Relaxed crystal structures

Pb12Ti11TcO36 (P4mm), relaxed in r2SCAN:
{"group": "P4mm", "cell": {"a": 7.776, "c": 12.812}, "sites": [["Pb", "4d", 0.2494, 0.2494, 0], ["Pb", "4d", 0.2561, 0.2561, 0.3334], ["Pb", "4d", 0.2455, 0.2455, 0.6669], ["Ti", "1a", 0, 0, 0.1563], ["Tc", "1a", 0, 0, 0.4707], ["Ti", "1a", 0, 0, 0.821], ["Ti", "1b", 0.5, 0.5, 0.1491], ["Ti", "1b", 0.5, 0.5, 0.49], ["Ti", "1b", 0.5, 0.5, 0.8182], ["Ti", "2c", 0.5, 0, 0.1519], ["Ti", "2c", 0.5, 0, 0.4875], ["Ti", "2c", 0.5, 0, 0.8196], ["O", "1a", 0, 0, 0.2958], ["O", "1a", 0, 0, 0.6192], ["O", "1a", 0, 0, 0.9578], ["O", "1b", 0.5, 0.5, 0.2869], ["O", "1b", 0.5, 0.5, 0.6259], ["O", "1b", 0.5, 0.5, 0.9562], ["O", "2c", 0.5, 0, 0.2885], ["O", "2c", 0.5, 0, 0.6246], ["O", "2c", 0.5, 0, 0.9571], ["O", "4e", 0.2484, 0, 0.1246], ["O", "4e", 0.2563, 0, 0.4561], ["O", "4e", 0.2491, 0, 0.7907], ["O", "4f", 0.2499, 0.5, 0.1221], ["O", "4f", 0.2517, 0.5, 0.4562], ["O", "4f", 0.2491, 0.5, 0.7904]]}

Pb12Ti11MoO35F (P4mm), relaxed in r2SCAN:
{"group": "P4mm", "cell": {"a": 7.802, "c": 12.837}, "sites": [["Pb", "4d", 0.2492, 0.2492, 0], ["Pb", "4d", 0.2579, 0.2579, 0.3345], ["Pb", "4d", 0.2509, 0.2509, 0.6671], ["Ti", "1a", 0, 0, 0.1529], ["Mo", "1a", 0, 0, 0.4561], ["Ti", "1a", 0, 0, 0.8216], ["Ti", "1b", 0.5, 0.5, 0.1476], ["Ti", "1b", 0.5, 0.5, 0.4895], ["Ti", "1b", 0.5, 0.5, 0.8181], ["Ti", "2c", 0.5, 0, 0.1504], ["Ti", "2c", 0.5, 0, 0.4877], ["Ti", "2c", 0.5, 0, 0.8164], ["O", "1a", 0, 0, 0.2929], ["F", "1a", 0, 0, 0.6213], ["O", "1a", 0, 0, 0.9577], ["O", "1b", 0.5, 0.5, 0.2851], ["O", "1b", 0.5, 0.5, 0.6264], ["O", "1b", 0.5, 0.5, 0.9548], ["O", "2c", 0.5, 0, 0.2857], ["O", "2c", 0.5, 0, 0.626], ["O", "2c", 0.5, 0, 0.953], ["O", "4e", 0.2488, 0, 0.122], ["O", "4e", 0.2617, 0, 0.4543], ["O", "4e", 0.248, 0, 0.7884], ["O", "4f", 0.2502, 0.5, 0.12], ["O", "4f", 0.2536, 0.5, 0.4562], ["O", "4f", 0.2504, 0.5, 0.7881]]}

Pb12Ti11TcO35F (P4mm), relaxed in r2SCAN:
{"group": "P4mm", "cell": {"a": 7.71, "c": 13.529}, "sites": [["Pb", "4d", 0.249, 0.249, 0], ["Pb", "4d", 0.2553, 0.2553, 0.3332], ["Pb", "4d", 0.2505, 0.2505, 0.6704], ["Ti", "1a", 0, 0, 0.1477], ["Tc", "1a", 0, 0, 0.466], ["Ti", "1a", 0, 0, 0.8174], ["Ti", "1b", 0.5, 0.5, 0.1481], ["Ti", "1b", 0.5, 0.5, 0.4864], ["Ti", "1b", 0.5, 0.5, 0.8184], ["Ti", "2c", 0.5, 0, 0.1486], ["Ti", "2c", 0.5, 0, 0.486], ["Ti", "2c", 0.5, 0, 0.8192], ["O", "1a", 0, 0, 0.2757], ["F", "1a", 0, 0, 0.6449], ["O", "1a", 0, 0, 0.9466], ["O", "1b", 0.5, 0.5, 0.2777], ["O", "1b", 0.5, 0.5, 0.6154], ["O", "1b", 0.5, 0.5, 0.9467], ["O", "2c", 0.5, 0, 0.277], ["O", "2c", 0.5, 0, 0.615], ["O", "2c", 0.5, 0, 0.9476], ["O", "4e", 0.2503, 0, 0.1141], ["O", "4e", 0.2579, 0, 0.4491], ["O", "4e", 0.2517, 0, 0.7864], ["O", "4f", 0.2505, 0.5, 0.1154], ["O", "4f", 0.2519, 0.5, 0.4498], ["O", "4f", 0.2504, 0.5, 0.7836]]}

Pb12Ti11TcO35Cl (P4mm), relaxed in r2SCAN:
{"group": "P4mm", "cell": {"a": 7.68, "c": 14.169}, "sites": [["Pb", "4d", 0.2485, 0.2485, 0], ["Pb", "4d", 0.2592, 0.2592, 0.3272], ["Pb", "4d", 0.259, 0.259, 0.6745], ["Ti", "1a", 0, 0, 0.1437], ["Tc", "1a", 0, 0, 0.4413], ["Ti", "1a", 0, 0, 0.8176], ["Ti", "1b", 0.5, 0.5, 0.1422], ["Ti", "1b", 0.5, 0.5, 0.4812], ["Ti", "1b", 0.5, 0.5, 0.8246], ["Ti", "2c", 0.5, 0, 0.1434], ["Ti", "2c", 0.5, 0, 0.4772], ["Ti", "2c", 0.5, 0, 0.8216], ["O", "1a", 0, 0, 0.2656], ["Cl", "1a", 0, 0, 0.6193], ["O", "1a", 0, 0, 0.94], ["O", "1b", 0.5, 0.5, 0.2657], ["O", "1b", 0.5, 0.5, 0.6051], ["O", "1b", 0.5, 0.5, 0.9463], ["O", "2c", 0.5, 0, 0.2651], ["O", "2c", 0.5, 0, 0.6003], ["O", "2c", 0.5, 0, 0.9436], ["O", "4e", 0.2497, 0, 0.108], ["O", "4e", 0.2613, 0, 0.432], ["O", "4e", 0.2533, 0, 0.7841], ["O", "4f", 0.2503, 0.5, 0.1089], ["O", "4f", 0.2536, 0.5, 0.4416], ["O", "4f", 0.252, 0.5, 0.7863]]}

Pb12Ti11TcO35F (Fmm2), relaxed in r2SCAN:
{"group": "Fmm2", "cell": {"a": 23.111, "b": 15.411, "c": 9.048}, "sites": [["Pb", "16e", 0.085, 0.1278, 0.999], ["Pb", "16e", 0.0838, 0.1251, 0.5034], ["Pb", "16e", 0.2504, 0.1245, 0.0017], ["Tc", "4a", 0, 0, 0.1979], ["Ti", "4a", 0, 0, 0.7217], ["Ti", "8d", 0.1673, 0, 0.226], ["Ti", "8d", 0.1668, 0, 0.7262], ["Ti", "8c", 0, 0.2509, 0.2262], ["Ti", "16e", 0.167, 0.2498, 0.226], ["F", "4a", 0, 0, 0.464], ["O", "4a", 0, 0, 0.9139], ["O", "8d", 0.1678, 0, 0.4185], ["O", "8d", 0.1676, 0, 0.9184], ["O", "8c", 0, 0.2505, 0.4187], ["O", "16e", 0.1658, 0.2501, 0.4186], ["O", "8d", 0.0863, 0, 0.1741], ["O", "8d", 0.0843, 0, 0.6762], ["O", "8d", 0.2502, 0, 0.1717], ["O", "16e", 0.0839, 0.2513, 0.1728], ["O", "8b", 0.25, 0.25, 0.175], ["O", "8c", 0, 0.1294, 0.1734], ["O", "8c", 0, 0.1255, 0.6748], ["O", "16e", 0.1673, 0.1257, 0.1738], ["O", "16e", 0.167, 0.125, 0.6735]]}

Pb12Ti10NbTcO36 (Fmm2), relaxed in r2SCAN:
{"group": "Fmm2", "cell": {"a": 23.165, "b": 15.457, "c": 8.988}, "sites": [["Pb", "16e", 0.0845, 0.1261, 1.0065], ["Pb", "16e", 0.0839, 0.1252, 0.499], ["Pb", "16e", 0.2499, 0.1254, 0.0062], ["Tc", "4a", 0, 0, 0.223], ["Nb", "4a", 0, 0, 0.71], ["Ti", "8d", 0.1672, 0, 0.2314], ["Ti", "8d", 0.1683, 0, 0.7307], ["Ti", "8c", 0, 0.2489, 0.2316], ["Ti", "16e", 0.1666, 0.2508, 0.2298], ["O", "4a", 0, 0, 0.4716], ["O", "4a", 0, 0, 0.9143], ["O", "8d", 0.1671, 0, 0.4254], ["O", "8d", 0.1679, 0, 0.9245], ["O", "8c", 0, 0.2493, 0.426], ["O", "16e", 0.1658, 0.2508, 0.4238], ["O", "8d", 0.0862, 0, 0.1827], ["O", "8d", 0.0859, 0, 0.6813], ["O", "8d", 0.2499, 0, 0.1775], ["O", "16e", 0.0838, 0.2506, 0.1786], ["O", "8b", 0.25, 0.25, 0.179], ["O", "8c", 0, 0.1285, 0.1826], ["O", "8c", 0, 0.128, 0.6805], ["O", "16e", 0.1672, 0.1256, 0.1795], ["O", "16e", 0.1672, 0.1248, 0.6786]]}

Pb12Ti11RuO35F (Fmm2), relaxed in r2SCAN:
{"group": "Fmm2", "cell": {"a": 23.293, "b": 15.528, "c": 8.622}, "sites": [["Pb", "16e", 0.0855, 0.1291, 0.9977], ["Pb", "16e", 0.0827, 0.1241, 0.499], ["Pb", "16e", 0.2505, 0.1236, -0.0016], ["Ru", "4a", 0, 0, 0.1836], ["Ti", "4a", 0, 0, 0.7374], ["Ti", "8d", 0.1659, 0, 0.2263], ["Ti", "8d", 0.1668, 0, 0.7249], ["Ti", "8c", 0, 0.2493, 0.2252], ["Ti", "16e", 0.1671, 0.2503, 0.2257], ["F", "4a", 0, 0, 0.4273], ["O", "4a", 0, 0, 0.9436], ["O", "8d", 0.1673, 0, 0.4306], ["O", "8d", 0.1678, 0, 0.9276], ["O", "8c", 0, 0.2495, 0.4291], ["O", "16e", 0.1658, 0.2506, 0.429], ["O", "8d", 0.0862, 0, 0.1808], ["O", "8d", 0.0825, 0, 0.6828], ["O", "8d", 0.2502, 0, 0.1784], ["O", "16e", 0.0837, 0.2518, 0.1783], ["O", "8b", 0.25, 0.25, 0.1807], ["O", "8c", 0, 0.1295, 0.18], ["O", "8c", 0, 0.1226, 0.6816], ["O", "16e", 0.1671, 0.1258, 0.1798], ["O", "16e", 0.1666, 0.1248, 0.6787]]}

Pb12Ti11TcO35F (P1), relaxed in r2SCAN:
{"group": "P1", "cell": {"a": 12.188, "b": 15.415, "c": 9.729, "alpha": 37.6, "beta": 128.79, "gamma": 108.43}, "sites": [["Pb", "1a", 0.17, 0.17, 0], ["Pb", "1a", 0.1682, 0.4121, 0.0092], ["Pb", "1a", 0.1682, 0.6617, 0.0096], ["Pb", "1a", 0.17, 0.9139, 0.0003], ["Pb", "1a", 0.8267, 0.0858, -0.0024], ["Pb", "1a", 0.832, 0.3329, 0.0002], ["Pb", "1a", 0.8328, 0.5814, 0.0017], ["Pb", "1a", 0.8277, 0.8287, -0.0006], ["Pb", "1a", 0.5002, 0.2487, 0.0014], ["Pb", "1a", 0.5027, 0.4953, 0.0091], ["Pb", "1a", 0.5024, 0.7453, 0.0103], ["Pb", "1a", 0.4998, -0.0014, 0.0025], ["Tc", "1a", 0.1317, 0.8334, 0.3982], ["Ti", "1a", 0.1493, 0.0615, 0.452], ["Ti", "1a", 0.1494, 0.3104, 0.4528], ["Ti", "1a", 0.1498, 0.5594, 0.4537], ["Ti", "1a", 0.4845, 0.8944, 0.4529], ["Ti", "1a", 0.484, 0.1435, 0.4537], ["Ti", "1a", 0.4824, 0.3951, 0.4498], ["Ti", "1a", 0.4843, 0.6428, 0.4558], ["Ti", "1a", 0.8159, 0.7272, 0.453], ["Ti", "1a", 0.8159, 0.9786, 0.4506], ["Ti", "1a", 0.8147, 0.2298, 0.4465], ["Ti", "1a", 0.8174, 0.4763, 0.4545], ["F", "1a", 0.3102, 0.61, 0.9345], ["O", "1a", 0.2766, 0.9014, 0.8386], ["O", "1a", 0.2766, 0.1491, 0.8385], ["O", "1a", 0.2773, 0.3967, 0.8402], ["O", "1a", 0.6151, 0.7348, 0.8397], ["O", "1a", 0.6123, 0.9812, 0.8396], ["O", "1a", 0.6134, 0.2323, 0.8383], ["O", "1a", 0.6126, 0.4833, 0.8416], ["O", "1a", 0.9445, 0.5665, 0.8387], ["O", "1a", 0.9455, 0.8175, 0.8361], ["O", "1a", 0.9423, 0.07, 0.8298], ["O", "1a", 0.9476, 0.3166, 0.8403], ["O", "1a", 0.2891, 0.8954, 0.3531], ["O", "1a", 0.2825, 0.1472, 0.3484], ["O", "1a", 0.284, 0.3912, 0.3584], ["O", "1a", 0.2827, 0.6445, 0.3488], ["O", "1a", 0.9433, 0.8101, 0.3502], ["O", "1a", 0.9469, 0.0646, 0.3459], ["O", "1a", 0.9474, 0.3138, 0.3453], ["O", "1a", 0.9483, 0.5609, 0.3488], ["O", "1a", 0.6149, 0.9807, 0.346], ["O", "1a", 0.6135, 0.2314, 0.3439], ["O", "1a", 0.6194, 0.4752, 0.3573], ["O", "1a", 0.614, 0.7292, 0.3467], ["O", "1a", 0.1162, 0.9818, 0.3523], ["O", "1a", 0.1139, 0.2311, 0.345], ["O", "1a", 0.1146, 0.4795, 0.3462], ["O", "1a", 0.117, 0.7227, 0.3532], ["O", "1a", 0.4497, 0.0638, 0.3473], ["O", "1a", 0.4521, 0.3081, 0.3572], ["O", "1a", 0.4529, 0.5587, 0.3595], ["O", "1a", 0.4503, 0.812, 0.3494], ["O", "1a", 0.78, 0.8968, 0.3467], ["O", "1a", 0.78, 0.1473, 0.3446], ["O", "1a", 0.7802, 0.3972, 0.3451], ["O", "1a", 0.7801, 0.6452, 0.3471]]}

Pb12Ti11TcO35F (Fmm2), relaxed in HSEsol:
{"group": "Fmm2", "cell": {"a": 22.898, "b": 15.273, "c": 8.891}, "sites": [["Pb", "16e", 0.085, 0.1276, 0.999], ["Pb", "16e", 0.0839, 0.1253, 0.5035], ["Pb", "16e", 0.2503, 0.1245, 0.0015], ["Tc", "4a", 0, 0, 0.1981], ["Ti", "4a", 0, 0, 0.7218], ["Ti", "8d", 0.1673, 0, 0.2266], ["Ti", "8d", 0.1668, 0, 0.7267], ["Ti", "8c", 0, 0.2509, 0.2267], ["Ti", "16e", 0.167, 0.2497, 0.2266], ["F", "4a", 0, 0, 0.4673], ["O", "4a", 0, 0, 0.9155], ["O", "8d", 0.1678, 0, 0.4206], ["O", "8d", 0.1677, 0, 0.9204], ["O", "8c", 0, 0.2503, 0.4207], ["O", "16e", 0.1658, 0.2501, 0.4207], ["O", "8d", 0.0864, 0, 0.1748], ["O", "8d", 0.0844, 0, 0.6773], ["O", "8d", 0.2502, 0, 0.1727], ["O", "16e", 0.084, 0.2513, 0.1739], ["O", "8b", 0.25, 0.25, 0.176], ["O", "8c", 0, 0.1294, 0.1741], ["O", "8c", 0, 0.1256, 0.6759], ["O", "16e", 0.1674, 0.1257, 0.175], ["O", "16e", 0.167, 0.1251, 0.6747]]}

Pb12Ti11TcO35F (Fmm2), relaxed in HSEsol:
{"group": "Fmm2", "cell": {"a": 23.224, "b": 15.416, "c": 8.347}, "sites": [["Pb", "16e", 0.0863, 0.1283, 0.997], ["Pb", "16e", 0.0836, 0.1249, 0.4977], ["Pb", "16e", 0.2504, 0.1231, 0.9967], ["Tc", "4a", 0, 0, 0.1881], ["Ti", "4a", 0, 0, 0.733], ["Ti", "8d", 0.166, 0, 0.2267], ["Ti", "8d", 0.1668, 0, 0.7237], ["Ti", "8c", 0, 0.2499, 0.2251], ["Ti", "16e", 0.1674, 0.2501, 0.2257], ["F", "4a", 0, 0, 0.4384], ["O", "4a", 0, 0, 0.9436], ["O", "8d", 0.1679, 0, 0.4375], ["O", "8d", 0.1679, 0, 0.9325], ["O", "8c", 0, 0.2503, 0.4339], ["O", "16e", 0.1657, 0.2506, 0.4348], ["O", "8d", 0.0878, 0, 0.1859], ["O", "8d", 0.0828, 0, 0.6841], ["O", "8d", 0.2506, 0, 0.1814], ["O", "16e", 0.0837, 0.2515, 0.1818], ["O", "8b", 0.25, 0.25, 0.1844], ["O", "8c", 0, 0.1285, 0.1843], ["O", "8c", 0, 0.1231, 0.6824], ["O", "16e", 0.1676, 0.126, 0.1828], ["O", "16e", 0.1665, 0.1251, 0.6818]]}
